Relaxed point defects in YVO4 (I41/a)

Each is one defect in a periodic cell, named by the atoms that it adds and removes. Nearby atoms may have rearranged, and its site needn't be the most stable one. Unless it was free, the lattice is the bulk crystal's, which may come from another functional.

One interstitial B atom (BO40V10Y10, charge +3), loosely relaxed in HSE06:
61
Lattice="7.5419 2.514 -5.6017 -2.514 7.5419 -5.6017 7.5419 2.514 5.6017" pbc="T T T"
O 3.847 7.735 -8.135
O 5.784 10.173 -7.899
V 5 8.858 -7.157
Y 7.525 6.299 -7.04
O 1.346 8.059 -6.151
O 6.128 8.078 -6.181
O 3.848 9.584 -6.162
O 8.65 9.704 -6.062
O 8.791 7.068 -5.202
O 1.164 5.456 -5.097
O 6.335 5.694 -5.051
O 3.675 6.93 -5.149
O -1.276 7.045 -5.097
O 11.406 10.658 -5.076
O 6.854 10.567 -4.906
B 8.34 10.589 -4.857
Y 7.603 3.887 -4.273
V 10.091 6.339 -4.313
Y 2.549 8.801 -4.286
Y 2.527 3.726 -4.195
V 4.928 6.235 -4.215
V -0.045 6.285 -4.192
Y 7.325 8.39 -4.112
V 10.4 11.23 -3.908
O 9.005 9.969 -3.703
O 9.357 5.088 -3.398
O 0.73 7.588 -3.388
O 5.852 2.669 -3.34
O 4.27 4.937 -3.332
O 10.734 7.579 -3.339
O -0.899 5.102 -3.221
O 5.52 7.519 -3.239
O 3.283 2.453 -2.357
O 11.958 5.03 -2.396
O 6.804 5.038 -2.278
O 1.747 5.091 -2.308
O 13.216 7.672 -2.262
O 8.212 7.425 -2.23
O 3.144 7.569 -2.229
O 6.846 9.947 -2.208
Y 10.092 3.9 -1.631
V 2.534 1.219 -1.405
Y 4.998 3.821 -1.411
V 12.572 6.308 -1.43
Y 9.954 8.686 -1.371
Y 5.039 8.845 -1.381
V 7.487 6.207 -1.264
V 2.442 6.32 -1.348
O 13.878 5.648 -0.558
O 1.282 2.021 -0.533
O 3.731 5.6 -0.494
O 11.234 6.895 -0.513
O 6.192 7.002 -0.462
O 8.775 5.362 -0.399
O 3.857 3.083 0.456
O 6.357 4.513 0.457
O 11.427 4.341 0.602
V 7.712 3.822 1.266
Y 5.054 6.228 1.401
O 7.005 2.565 2.122
O 8.235 5.032 2.308

One interstitial B atom (BO40V10Y10, charge +2, atomic moments summing to 0.9 μB), loosely relaxed in HSE06:
61
Lattice="7.5419 2.514 -5.6017 -2.514 7.5419 -5.6017 7.5419 2.514 5.6017" pbc="T T T"
O 4.319 7.526 -7.882
O 5.754 9.973 -7.89
Y 7.591 6.238 -6.943
V 5.052 8.749 -6.939
O 6.364 8.026 -6.068
O 1.292 8.062 -6.08
O 3.775 9.54 -6.085
O 8.732 9.537 -6.136
O 6.34 5.545 -5.054
O 1.298 5.559 -5.108
O 3.814 7.007 -5.125
O 9.07 7.08 -5.09
O 11.372 10.66 -5.07
O -1.191 7.01 -5.022
B 10.255 7.758 -5.031
Y 2.513 3.737 -4.226
Y 7.463 3.694 -4.173
V 0.074 6.271 -4.161
V 5.057 6.282 -4.18
Y 2.623 8.78 -4.247
V 10.038 11.327 -4.219
Y 7.485 8.786 -4.141
V 10.327 5.88 -3.793
O 10.825 7.792 -3.75
O 5.672 2.546 -3.278
O -0.646 5.006 -3.276
O 4.273 5.043 -3.291
O 5.77 7.569 -3.273
O 9.311 10.043 -3.344
O 9.185 4.738 -3.228
O 0.938 7.423 -3.118
O 11.612 5.179 -2.48
O 1.755 4.985 -2.371
O 8.405 7.446 -2.355
O 3.18 2.537 -2.262
O 6.768 4.989 -2.269
O 13.245 7.622 -2.275
O 3.304 7.668 -2.322
O 6.844 10.007 -2.263
V 2.243 6.475 -1.718
V 2.506 1.247 -1.359
Y 5.008 3.75 -1.397
V 7.543 6.264 -1.425
V 12.537 6.335 -1.444
Y 5.054 8.846 -1.396
Y 10.04 8.871 -1.417
Y 9.932 3.735 -1.333
O 11.251 7.038 -0.58
O 1.203 1.929 -0.478
O 8.764 5.53 -0.469
O 3.496 5.646 -0.49
O 13.75 5.56 -0.542
O 6.296 7.061 -0.546
O 3.834 2.954 0.525
O 8.772 3.013 0.531
O 6.202 4.539 0.506
O 11.284 4.497 0.456
V 7.491 3.799 1.387
Y 5.187 6.447 1.39
O 6.763 2.572 2.345
O 8.22 5.043 2.297

One interstitial B atom (BO40V10Y10, charge +1, atomic moments summing to 1.9 μB), loosely relaxed in HSE06:
61
Lattice="7.5419 2.514 -5.6017 -2.514 7.5419 -5.6017 7.5419 2.514 5.6017" pbc="T T T"
O 4.308 7.521 -7.883
O 5.749 9.966 -7.889
Y 7.612 6.256 -6.96
V 5.039 8.747 -6.94
O 6.339 8.008 -6.075
O 1.288 8.052 -6.068
O 3.765 9.543 -6.083
O 8.698 9.546 -6.073
O 6.334 5.535 -5.051
O 1.293 5.55 -5.12
O 3.813 7.013 -5.123
O 9.081 7.057 -5.091
O 11.382 10.67 -5.057
O -1.19 7.016 -5.027
B 10.257 7.759 -5.043
Y 7.466 3.689 -4.171
Y 2.498 3.754 -4.204
V 0.069 6.263 -4.166
V 5.065 6.296 -4.18
Y 2.626 8.774 -4.216
Y 7.542 8.814 -4.202
V 10.035 11.331 -4.22
V 10.313 5.884 -3.783
O 10.804 7.799 -3.74
O 5.671 2.554 -3.281
O -0.676 5.002 -3.295
O 4.26 5.074 -3.273
O 5.801 7.577 -3.299
O 9.322 10.07 -3.305
O 9.189 4.726 -3.224
O 0.923 7.418 -3.141
O 11.61 5.193 -2.467
O 1.729 4.905 -2.372
O 8.422 7.436 -2.358
O 3.192 2.52 -2.254
O 6.765 4.988 -2.274
O 13.238 7.625 -2.28
O 3.318 7.768 -2.308
O 6.853 10.006 -2.276
V 2.27 6.449 -1.771
V 2.508 1.234 -1.357
Y 4.984 3.768 -1.385
V 7.554 6.257 -1.428
V 12.536 6.343 -1.438
Y 5.042 8.833 -1.418
Y 10.038 8.872 -1.409
Y 9.987 3.677 -1.311
O 6.304 7.061 -0.556
O 11.252 7.05 -0.572
O 1.2 1.926 -0.485
O 8.764 5.517 -0.467
O 3.539 5.608 -0.476
O 13.75 5.564 -0.541
O 3.836 2.947 0.545
O 8.761 3.005 0.524
O 6.196 4.548 0.496
O 11.279 4.525 0.479
V 7.489 3.804 1.372
Y 5.163 6.441 1.371
O 6.761 2.598 2.342
O 8.22 5.036 2.289

One interstitial B atom (BO40V10Y10, atomic moments summing to 2.8 μB), loosely relaxed in HSE06:
61
Lattice="7.5419 2.514 -5.6017 -2.514 7.5419 -5.6017 7.5419 2.514 5.6017" pbc="T T T"
O 4.304 7.507 -7.878
O 5.757 9.92 -7.89
Y 7.611 6.255 -6.955
V 5.042 8.727 -6.932
O 1.299 8.032 -6.088
O 6.344 7.989 -6.065
O 3.786 9.543 -6.08
O 8.694 9.567 -6.104
O 1.288 5.542 -5.129
O 6.314 5.522 -5.051
O 3.809 7.021 -5.122
O 9.028 7.116 -5.111
B 10.238 7.757 -5.051
O 11.386 10.663 -5.055
O -1.179 7.012 -5.028
Y 2.501 3.759 -4.211
V 0.071 6.253 -4.165
V 5.054 6.298 -4.179
Y 2.591 8.818 -4.23
Y 7.551 8.819 -4.22
V 10.041 11.344 -4.222
Y 7.495 3.707 -4.144
V 10.302 5.943 -3.744
O 10.768 7.873 -3.749
O 5.671 2.549 -3.267
O -0.682 4.99 -3.296
O 4.243 5.085 -3.268
O 5.808 7.574 -3.299
O 9.309 10.094 -3.31
O 9.179 4.637 -3.203
O 0.935 7.404 -3.157
O 1.72 4.903 -2.383
O 11.666 5.178 -2.421
O 8.424 7.428 -2.362
O 3.183 2.511 -2.274
O 6.741 4.987 -2.257
O 13.235 7.614 -2.283
O 3.321 7.771 -2.3
O 6.857 10.01 -2.268
V 2.273 6.451 -1.782
V 7.546 6.25 -1.432
V 12.539 6.333 -1.415
Y 5.042 8.842 -1.417
Y 10.042 8.86 -1.422
V 2.514 1.239 -1.349
Y 4.946 3.739 -1.331
Y 9.981 3.704 -1.346
O 6.3 7.065 -0.561
O 11.235 7.056 -0.562
O 1.199 1.931 -0.488
O 8.749 5.521 -0.456
O 3.526 5.593 -0.487
O 13.771 5.553 -0.537
O 3.899 2.938 0.511
O 8.778 3.012 0.515
O 11.289 4.544 0.475
O 6.215 4.559 0.502
V 7.504 3.806 1.368
Y 5.157 6.428 1.37
O 6.793 2.589 2.328
O 8.23 5.037 2.293

One interstitial S atom (O40SV10Y10, charge -2), loosely relaxed in r2SCAN:
61
Lattice="7.5419 2.514 -5.6017 -2.514 7.5419 -5.6017 7.5419 2.514 5.6017" pbc="T T T"
O 5.905 9.941 -7.984
O 4.327 7.492 -7.911
Y 7.53 6.268 -7.002
V 5.073 8.766 -7.018
O 1.24 8.13 -6.119
O 6.344 8.066 -6.088
O 3.833 9.526 -6.102
O 8.708 9.573 -6.013
O 5.776 5.516 -5.688
O 9.145 7.061 -5.417
O 1.233 5.591 -5.057
O -1.258 6.935 -5.118
O 3.545 7.01 -5.137
O 11.319 10.549 -5.104
V 4.975 6.321 -4.318
V 10.217 6.315 -4.288
Y 2.508 3.843 -4.233
V 10.045 11.323 -4.219
Y 7.593 3.652 -4.141
V 0.008 6.304 -4.121
Y 2.618 8.783 -4.142
Y 7.46 8.849 -4.145
S 7.175 6.202 -3.824
O 5.306 7.914 -3.473
O 4.379 5.015 -3.357
O 9.504 5.048 -3.352
O 10.792 7.648 -3.356
O 5.784 2.476 -3.263
O -0.728 4.956 -3.285
O 0.751 7.657 -3.323
O 9.289 10.11 -3.274
O 13.32 7.482 -2.455
O 1.764 5.125 -2.373
O 3.232 2.632 -2.279
O 6.744 10.129 -2.34
O 11.914 5.028 -2.196
O 3.134 7.567 -2.155
O 8.237 7.83 -2.135
O 7.023 4.555 -1.987
V 7.541 6.262 -1.535
V 2.498 1.316 -1.419
Y 5.094 3.77 -1.389
Y 10.069 3.85 -1.389
Y 4.989 8.807 -1.422
Y 10.028 8.841 -1.407
V 2.467 6.251 -1.275
V 12.593 6.384 -1.327
O 6.181 6.928 -0.686
O 8.884 5.656 -0.562
O 11.126 6.992 -0.606
O 1.22 1.982 -0.462
O 3.877 5.541 -0.53
O 13.871 5.543 -0.427
O 4.019 3.039 0.544
O 8.792 3.104 0.498
O 6.298 4.56 0.533
O 11.281 4.568 0.524
Y 5.056 6.299 1.361
V 7.546 3.847 1.451
O 8.324 5.139 2.326
O 6.771 2.615 2.355

One interstitial S atom (O40SV10Y10), loosely relaxed in r2SCAN:
61
Lattice="7.5419 2.514 -5.6017 -2.514 7.5419 -5.6017 7.5419 2.514 5.6017" pbc="T T T"
S 5.826 9.492 -7.93
O 4.235 7.183 -7.744
Y 7.615 6.238 -7.045
V 4.739 8.116 -6.425
O 1.35 8.056 -6.138
O 8.829 9.566 -6.093
O 3.742 9.478 -6.048
O 6.347 7.813 -5.898
O -1.154 7.047 -5.219
O 8.796 7.043 -5.174
O 6.282 5.444 -5.112
O 3.869 7.074 -5.082
O 11.395 10.575 -5.063
O 1.282 5.577 -5.027
V 10.086 6.295 -4.293
Y 2.506 3.774 -4.205
Y 7.576 3.789 -4.242
Y 2.501 8.828 -4.168
Y 7.608 8.846 -4.227
V 10.069 11.33 -4.238
V -0.025 6.322 -4.146
V 5.196 6.224 -4.039
O 9.34 5.079 -3.354
O 0.776 7.671 -3.359
O 5.737 2.572 -3.349
O -0.75 4.906 -3.339
O 4.208 5.036 -3.283
O 10.75 7.552 -3.323
O 5.763 7.682 -3.307
O 9.364 10.073 -3.292
O 6.551 5.357 -2.552
O 3.271 2.56 -2.305
O 1.744 5.045 -2.328
O 11.854 5.037 -2.309
O 13.342 7.503 -2.319
O 3.279 7.571 -2.291
O 8.19 7.626 -2.321
O 6.845 10.076 -2.333
O 7.86 3.473 -2.002
V 2.57 1.26 -1.405
Y 5.139 3.73 -1.436
Y 10.065 3.829 -1.398
V 2.538 6.283 -1.404
V 7.47 6.338 -1.433
V 12.579 6.285 -1.375
Y 9.915 8.66 -1.381
Y 5.044 8.833 -1.404
O 8.79 5.64 -0.558
O 1.282 2.006 -0.498
O 3.811 5.521 -0.515
O 13.861 5.516 -0.492
O 11.282 7.038 -0.495
O 6.241 7.057 -0.485
O 6.326 4.525 0.419
O 3.862 3.038 0.455
O 8.876 3.028 0.506
O 11.287 4.533 0.469
V 7.574 3.76 1.363
Y 5.027 6.227 1.393
O 6.828 2.513 2.288
O 8.304 5.04 2.27

One interstitial S atom (O40SV10Y10, charge +2), loosely relaxed in r2SCAN:
61
Lattice="7.5419 2.514 -5.6017 -2.514 7.5419 -5.6017 7.5419 2.514 5.6017" pbc="T T T"
S 4.967 9.278 -8.358
O 4.168 7.145 -7.704
Y 7.602 6.345 -7.095
V 4.657 8.189 -6.388
O 1.318 8.021 -6.101
O 6.33 8.118 -6.127
O 8.781 9.572 -6.088
O 3.732 9.574 -5.961
O 6.277 5.647 -5.155
O 1.311 5.509 -5.092
O 8.731 7.04 -5.139
O -1.2 7.129 -5.136
O 3.781 7.084 -5.09
O 11.28 10.615 -4.994
Y 7.704 4.073 -4.389
V 10.096 6.349 -4.308
Y 2.514 3.758 -4.197
V 0.053 6.33 -4.245
Y 7.509 8.805 -4.226
V 5.064 6.244 -4.105
Y 2.46 8.869 -4.115
V 9.963 11.259 -4.135
O 4.308 4.954 -3.272
O -0.723 5.101 -3.295
O 9.445 5.096 -3.345
O 10.792 7.546 -3.313
O 0.752 7.564 -3.268
O 5.719 7.592 -3.294
O 9.28 9.943 -3.313
O 5.989 2.385 -3.08
O 3.455 2.421 -2.436
O 8.258 3.015 -2.425
O 6.737 5.13 -2.408
O 1.839 5.006 -2.31
O 8.165 7.546 -2.35
O 13.371 7.544 -2.324
O 3.279 7.562 -2.269
O 6.834 10.047 -2.304
O 11.903 5.02 -2.239
V 2.614 1.244 -1.451
Y 10.11 3.841 -1.385
V 2.514 6.303 -1.377
V 7.481 6.298 -1.383
V 12.63 6.319 -1.362
Y 9.902 8.584 -1.406
Y 5.035 8.853 -1.361
Y 5.049 3.828 -1.335
O 1.374 2.117 -0.592
O 8.836 5.592 -0.56
O 11.346 7.044 -0.456
O 6.225 7.069 -0.461
O 3.77 5.571 -0.428
O 13.914 5.611 -0.432
O 3.853 3.053 0.441
O 8.863 3.088 0.503
O 11.347 4.544 0.502
O 6.321 4.565 0.466
V 7.572 3.787 1.397
Y 5.045 6.26 1.429
O 6.844 2.515 2.318
O 8.32 5.079 2.29

One interstitial S atom (O40SV10Y10, charge +4), loosely relaxed in r2SCAN:
61
Lattice="7.5419 2.514 -5.6017 -2.514 7.5419 -5.6017 7.5419 2.514 5.6017" pbc="T T T"
O 4.336 7.531 -7.899
O 5.782 10.007 -7.915
V 5.059 8.773 -6.955
Y 7.592 6.261 -6.944
O 8.595 9.469 -6.239
O 3.754 9.562 -6.108
O 1.215 8.024 -5.987
O 6.333 8.032 -6.028
O 1.29 5.528 -5.14
O 6.356 5.533 -5.091
O -1.266 6.992 -5.069
O 3.804 7.002 -5.123
O 9.153 6.939 -4.97
O 11.312 10.55 -5.018
S 10.066 8.206 -4.878
V 0.068 6.315 -4.25
Y 2.718 8.758 -4.271
Y 2.547 3.72 -4.224
Y 7.43 3.681 -4.215
V 5.084 6.286 -4.188
V 10.021 11.333 -4.161
Y 7.384 8.907 -4.098
V 10.417 5.82 -3.815
O 10.951 7.727 -3.646
O 9.291 4.67 -3.415
O 5.694 2.577 -3.276
O 4.312 5.046 -3.282
O 5.786 7.572 -3.252
O -0.594 5.116 -3.229
O 0.969 7.487 -3.176
O 9.246 10.148 -3.173
O 11.558 5.288 -2.5
O 1.803 4.962 -2.393
O 8.449 7.497 -2.403
O 6.863 5.012 -2.321
O 3.327 7.675 -2.316
O 6.756 10.046 -2.272
O 3.202 2.563 -2.242
O 13.3 7.668 -2.248
V 2.068 6.573 -1.941
V 7.574 6.322 -1.459
V 2.5 1.257 -1.36
Y 5.053 3.791 -1.44
V 12.591 6.381 -1.404
Y 5.025 8.832 -1.382
Y 10.048 8.911 -1.37
Y 9.88 3.764 -1.314
O 1.185 1.954 -0.493
O 13.732 5.506 -0.494
O 3.461 5.603 -0.456
O 8.816 5.573 -0.516
O 6.307 7.075 -0.541
O 11.3 7.057 -0.534
O 3.79 2.878 0.482
O 8.71 3.055 0.517
O 11.267 4.45 0.454
O 6.144 4.559 0.504
V 7.443 3.84 1.409
Y 5.329 6.511 1.435
O 8.193 5.121 2.268
O 6.701 2.618 2.393

One interstitial S atom (O40SV10Y10, charge +6), loosely relaxed in r2SCAN:
61
Lattice="7.5419 2.514 -5.6017 -2.514 7.5419 -5.6017 7.5419 2.514 5.6017" pbc="T T T"
O 5.931 8.1 -9.07
O 3.784 9.558 -9.102
S 4.944 8.915 -8.332
O 5.564 10.142 -7.808
O 4.331 7.969 -7.368
Y 7.562 6.331 -7.06
O 6.592 8.195 -6.21
O 1.269 7.882 -5.858
O 9.033 9.726 -5.947
O 3.785 9.608 -5.688
V 5.127 8.552 -5.423
O 11.441 10.412 -5.416
O -1.243 7.278 -5.294
O 1.244 5.436 -5.094
O 6.23 5.656 -5.131
O 8.797 6.979 -5.106
O 3.976 7.074 -5.05
O 6.173 10.29 -4.997
V 0.299 6.806 -4.71
V 10 10.951 -4.658
Y 7.543 3.993 -4.339
Y 2.483 3.712 -4.213
V 10.052 6.243 -4.181
Y 7.821 8.789 -4.131
V 5.118 6.141 -3.974
Y 2.439 8.923 -3.968
O 5.732 7.969 -3.686
O 4.327 4.769 -3.355
O 9.276 4.988 -3.262
O 10.805 7.536 -3.313
O 9.638 9.983 -3.327
O 0.699 7.553 -3.246
O 6.577 5.323 -2.54
O 3.444 7.383 -2.441
O 3.36 2.42 -2.268
O 1.739 5.089 -2.314
O 13.226 7.733 -2.276
O 6.974 10.12 -2.319
O 11.762 5.01 -2.219
O 8.326 7.604 -2.249
Y 5.095 8.906 -1.47
Y 5.06 3.667 -1.358
Y 10.012 3.782 -1.352
V 2.61 6.258 -1.43
V 7.536 6.321 -1.414
V 12.565 6.348 -1.416
Y 10.169 8.701 -1.36
V 2.523 1.297 -1.318
O 1.168 2.097 -0.619
O 3.829 5.384 -0.599
O 8.702 5.411 -0.5
O 11.286 7.007 -0.462
O 6.303 7.097 -0.531
O 13.771 5.597 -0.442
O 6.268 4.52 0.404
O 3.727 2.935 0.463
O 11.235 4.488 0.549
Y 5.015 6.121 1.22
V 7.489 3.809 1.407
O 8.214 5.114 2.242
O 6.711 2.727 2.488

One interstitial S atom (O40SV10Y10, charge -1, atomic moments summing to 0.9 μB), loosely relaxed in r2SCAN:
61
Lattice="7.5419 2.514 -5.6017 -2.514 7.5419 -5.6017 7.5419 2.514 5.6017" pbc="T T T"
S 5.801 9.503 -7.96
O 4.238 7.175 -7.751
Y 7.576 6.228 -7.016
V 4.762 8.139 -6.395
O 1.34 8.046 -6.131
O 8.835 9.568 -6.102
O 3.712 9.494 -6.038
O 6.397 7.837 -5.927
O 8.814 7.046 -5.16
O -1.152 7.059 -5.231
O 6.304 5.444 -5.137
O 3.863 7.057 -5.102
O 11.387 10.575 -5.08
O 1.287 5.573 -5.02
Y 7.544 3.824 -4.261
V 10.093 6.286 -4.284
Y 2.511 3.777 -4.193
V -0.026 6.329 -4.155
Y 2.522 8.809 -4.18
Y 7.595 8.832 -4.22
V 10.063 11.322 -4.244
V 5.183 6.224 -3.996
O 5.728 2.566 -3.363
O 9.336 5.068 -3.351
O 0.789 7.662 -3.358
O -0.743 4.915 -3.339
O 4.189 4.982 -3.281
O 10.765 7.534 -3.314
O 5.781 7.746 -3.326
O 9.364 10.064 -3.298
O 6.545 5.389 -2.533
O 3.279 2.546 -2.301
O 1.735 5.028 -2.304
O 11.852 5.016 -2.307
O 3.296 7.548 -2.304
O 13.34 7.486 -2.337
O 8.22 7.642 -2.3
O 6.842 10.089 -2.338
O 7.829 3.485 -2.016
V 2.57 1.259 -1.398
Y 5.15 3.734 -1.441
Y 10.045 3.817 -1.409
V 2.541 6.271 -1.405
V 12.582 6.275 -1.381
V 7.478 6.361 -1.425
Y 9.974 8.683 -1.369
Y 5.059 8.822 -1.427
O 8.784 5.63 -0.553
O 1.286 2.013 -0.496
O 3.812 5.521 -0.501
O 13.864 5.494 -0.508
O 11.279 7.008 -0.503
O 6.249 7.074 -0.467
O 6.313 4.545 0.43
O 3.859 3.027 0.454
O 8.859 3.024 0.5
O 11.27 4.518 0.47
V 7.564 3.771 1.361
Y 5.012 6.257 1.421
O 6.815 2.531 2.291
O 8.302 5.039 2.275

One interstitial S atom (O40SV10Y10, charge +1, atomic moments summing to 0.8 μB), loosely relaxed in r2SCAN:
61
Lattice="7.5419 2.514 -5.6017 -2.514 7.5419 -5.6017 7.5419 2.514 5.6017" pbc="T T T"
S 5.536 9.414 -8.123
O 4.266 7.149 -7.713
Y 7.6 6.268 -7.066
V 4.727 8.111 -6.384
O 1.342 8.045 -6.105
O 8.83 9.596 -6.086
O 6.39 7.991 -6
O 3.734 9.475 -6.025
O -1.146 7.075 -5.246
O 8.769 7.052 -5.161
O 6.261 5.547 -5.14
O 3.881 7.064 -5.057
O 1.313 5.578 -5.038
O 11.409 10.59 -5.048
Y 7.584 3.911 -4.302
V 10.075 6.308 -4.296
Y 2.504 3.764 -4.191
V -0.021 6.297 -4.205
Y 2.466 8.806 -4.151
Y 7.611 8.867 -4.213
V 10.09 11.33 -4.211
V 5.174 6.216 -4
O -0.757 4.922 -3.375
O 5.794 2.558 -3.303
O 4.22 4.988 -3.264
O 9.358 5.084 -3.34
O 10.759 7.544 -3.323
O 0.659 7.599 -3.256
O 5.779 7.662 -3.293
O 9.384 10.065 -3.282
O 6.59 5.286 -2.55
O 3.283 2.524 -2.31
O 1.746 5.035 -2.32
O 11.888 5.012 -2.298
O 3.274 7.542 -2.31
O 13.348 7.499 -2.338
O 8.202 7.612 -2.327
O 6.846 10.079 -2.323
O 8.002 3.346 -2.014
V 2.567 1.254 -1.387
Y 5.085 3.729 -1.408
Y 10.139 3.893 -1.355
V 2.521 6.281 -1.397
V 7.471 6.331 -1.445
V 12.591 6.296 -1.38
Y 9.924 8.654 -1.395
Y 5.037 8.841 -1.405
O 8.776 5.62 -0.565
O 1.278 2.046 -0.509
O 3.79 5.521 -0.498
O 13.881 5.561 -0.48
O 11.284 7.026 -0.505
O 6.242 7.053 -0.499
O 6.325 4.513 0.411
O 3.847 3.03 0.459
O 8.896 3.067 0.515
O 11.327 4.558 0.498
V 7.572 3.762 1.37
Y 5.022 6.201 1.379
O 6.832 2.49 2.274
O 8.291 5.052 2.274

One interstitial S atom (O40SV10Y10, charge +3, atomic moments summing to 0.9 μB), loosely relaxed in r2SCAN:
61
Lattice="7.5419 2.514 -5.6017 -2.514 7.5419 -5.6017 7.5419 2.514 5.6017" pbc="T T T"
O 4.34 7.519 -7.895
O 5.803 9.993 -7.916
Y 7.568 6.241 -6.952
V 5.074 8.767 -6.96
O 8.604 9.492 -6.272
O 3.787 9.561 -6.108
O 1.238 8.025 -6.003
O 6.345 8.029 -6.028
O 1.292 5.523 -5.146
O 6.345 5.542 -5.078
O -1.252 7.018 -5.067
O 3.804 6.998 -5.124
O 9.091 6.966 -5.038
O 11.323 10.566 -5.015
S 10.008 8.198 -4.896
V 0.058 6.29 -4.255
Y 2.696 8.793 -4.271
Y 2.546 3.721 -4.228
Y 7.467 3.723 -4.183
V 5.072 6.289 -4.177
V 10.036 11.345 -4.151
Y 7.386 8.913 -4.097
V 10.42 5.821 -3.83
O 10.897 7.743 -3.654
O 5.713 2.587 -3.264
O 9.215 4.741 -3.258
O 4.284 5.047 -3.281
O 5.779 7.586 -3.252
O -0.619 5.087 -3.247
O 0.971 7.461 -3.206
O 9.259 10.156 -3.169
O 11.648 5.141 -2.484
O 1.781 4.95 -2.397
O 8.408 7.525 -2.384
O 3.206 2.555 -2.259
O 6.792 5.034 -2.298
O 13.277 7.624 -2.28
O 3.334 7.669 -2.324
O 6.766 10.054 -2.255
V 2.075 6.566 -1.957
Y 5.029 3.776 -1.416
V 7.557 6.322 -1.449
V 12.564 6.315 -1.44
Y 5.023 8.841 -1.369
Y 10.055 8.894 -1.377
V 2.513 1.265 -1.348
Y 9.91 3.791 -1.337
O 11.268 7.02 -0.578
O 1.21 1.975 -0.465
O 13.749 5.523 -0.5
O 3.441 5.623 -0.459
O 8.784 5.571 -0.492
O 6.304 7.093 -0.52
O 3.897 2.927 0.466
O 8.745 3.063 0.514
O 11.28 4.461 0.469
O 6.181 4.569 0.496
V 7.473 3.842 1.401
Y 5.293 6.478 1.429
O 8.215 5.11 2.287
O 6.754 2.601 2.369

One interstitial S atom (O40SV10Y10, charge +5, atomic moments summing to 0.9 μB), loosely relaxed in r2SCAN:
61
Lattice="7.5419 2.514 -5.6017 -2.514 7.5419 -5.6017 7.5419 2.514 5.6017" pbc="T T T"
O 5.962 8.109 -9.094
O 3.798 9.554 -9.117
S 4.962 8.915 -8.354
O 5.578 10.133 -7.817
O 4.352 7.946 -7.417
Y 7.523 6.339 -7.013
O 6.62 8.201 -6.179
O 1.26 7.876 -5.865
O 9.027 9.735 -5.942
O 3.745 9.595 -5.716
V 5.06 8.493 -5.465
O 11.445 10.408 -5.406
O -1.245 7.278 -5.325
O 1.243 5.441 -5.088
O 6.299 5.656 -5.121
O 8.842 7.008 -5.097
O 3.972 7.051 -5.07
O 6.188 10.374 -5.027
V 0.285 6.804 -4.713
V 9.989 10.927 -4.659
Y 7.537 4.001 -4.351
Y 2.498 3.729 -4.182
V 10.064 6.254 -4.158
Y 7.762 8.782 -4.152
Y 2.448 8.915 -3.977
V 5.155 6.126 -3.918
O 5.691 7.974 -3.682
O 4.264 4.782 -3.289
O 9.273 4.995 -3.255
O 10.834 7.539 -3.287
O 0.678 7.567 -3.257
O 9.617 9.969 -3.326
O 6.608 5.247 -2.514
O 3.4 7.406 -2.418
O 3.369 2.404 -2.261
O 1.705 5.103 -2.29
O 8.323 7.594 -2.269
O 13.227 7.734 -2.284
O 6.955 10.121 -2.332
O 11.762 5.004 -2.22
Y 5.083 8.895 -1.496
Y 5.062 3.677 -1.361
V 2.604 6.251 -1.417
V 7.542 6.306 -1.428
V 12.569 6.347 -1.422
Y 10.175 8.697 -1.351
V 2.515 1.288 -1.322
Y 10.004 3.783 -1.339
O 1.184 2.109 -0.615
O 3.829 5.388 -0.578
O 6.299 7.089 -0.558
O 8.728 5.446 -0.502
O 13.782 5.589 -0.464
O 11.291 6.995 -0.463
O 6.282 4.532 0.393
O 3.729 2.941 0.481
O 11.253 4.499 0.562
Y 5.034 6.118 1.22
V 7.507 3.823 1.403
O 8.212 5.137 2.25
O 6.709 2.731 2.472

One interstitial S atom (O40SV10Y10, charge +6), loosely relaxed in HSE06:
61
Lattice="7.5419 2.514 -5.6017 -2.514 7.5419 -5.6017 7.5419 2.514 5.6017" pbc="T T T"
O 5.888 8.098 -9.076
O 3.79 9.536 -9.11
S 4.925 8.906 -8.336
O 5.562 10.109 -7.813
O 4.314 7.986 -7.374
Y 7.574 6.316 -7.052
O 6.562 8.174 -6.2
O 9.026 9.719 -5.952
O 1.272 7.897 -5.865
O 3.79 9.589 -5.677
V 5.118 8.538 -5.41
O 11.424 10.425 -5.417
O -1.229 7.259 -5.294
O 1.249 5.456 -5.083
O 6.243 5.648 -5.101
O 8.795 6.97 -5.097
O 4.003 7.051 -5.054
O 6.164 10.29 -4.995
V 0.317 6.825 -4.723
V 9.984 10.937 -4.667
Y 7.566 3.98 -4.338
Y 2.486 3.718 -4.221
V 10.052 6.252 -4.182
Y 7.809 8.779 -4.137
V 5.131 6.131 -3.974
Y 2.434 8.945 -3.961
O 5.72 7.967 -3.686
O 4.334 4.781 -3.362
O 9.297 4.989 -3.279
O 10.793 7.539 -3.322
O 0.694 7.569 -3.268
O 9.628 9.976 -3.35
O 6.593 5.31 -2.529
O 3.413 7.39 -2.434
O 3.364 2.42 -2.253
O 1.741 5.097 -2.3
O 13.222 7.731 -2.262
O 6.986 10.132 -2.314
O 11.782 5.018 -2.204
O 8.312 7.607 -2.243
Y 5.093 8.907 -1.463
Y 10.012 3.794 -1.359
V 2.604 6.264 -1.433
V 7.535 6.323 -1.42
V 12.569 6.355 -1.409
Y 10.166 8.698 -1.364
V 2.527 1.3 -1.326
Y 5.054 3.682 -1.334
O 1.18 2.088 -0.627
O 3.827 5.404 -0.614
O 8.706 5.43 -0.521
O 11.283 7.002 -0.474
O 6.304 7.078 -0.546
O 13.777 5.627 -0.449
O 6.266 4.504 0.432
O 3.735 2.964 0.479
O 11.243 4.484 0.551
Y 5.01 6.116 1.212
V 7.495 3.803 1.415
O 8.217 5.109 2.23
O 6.735 2.731 2.491
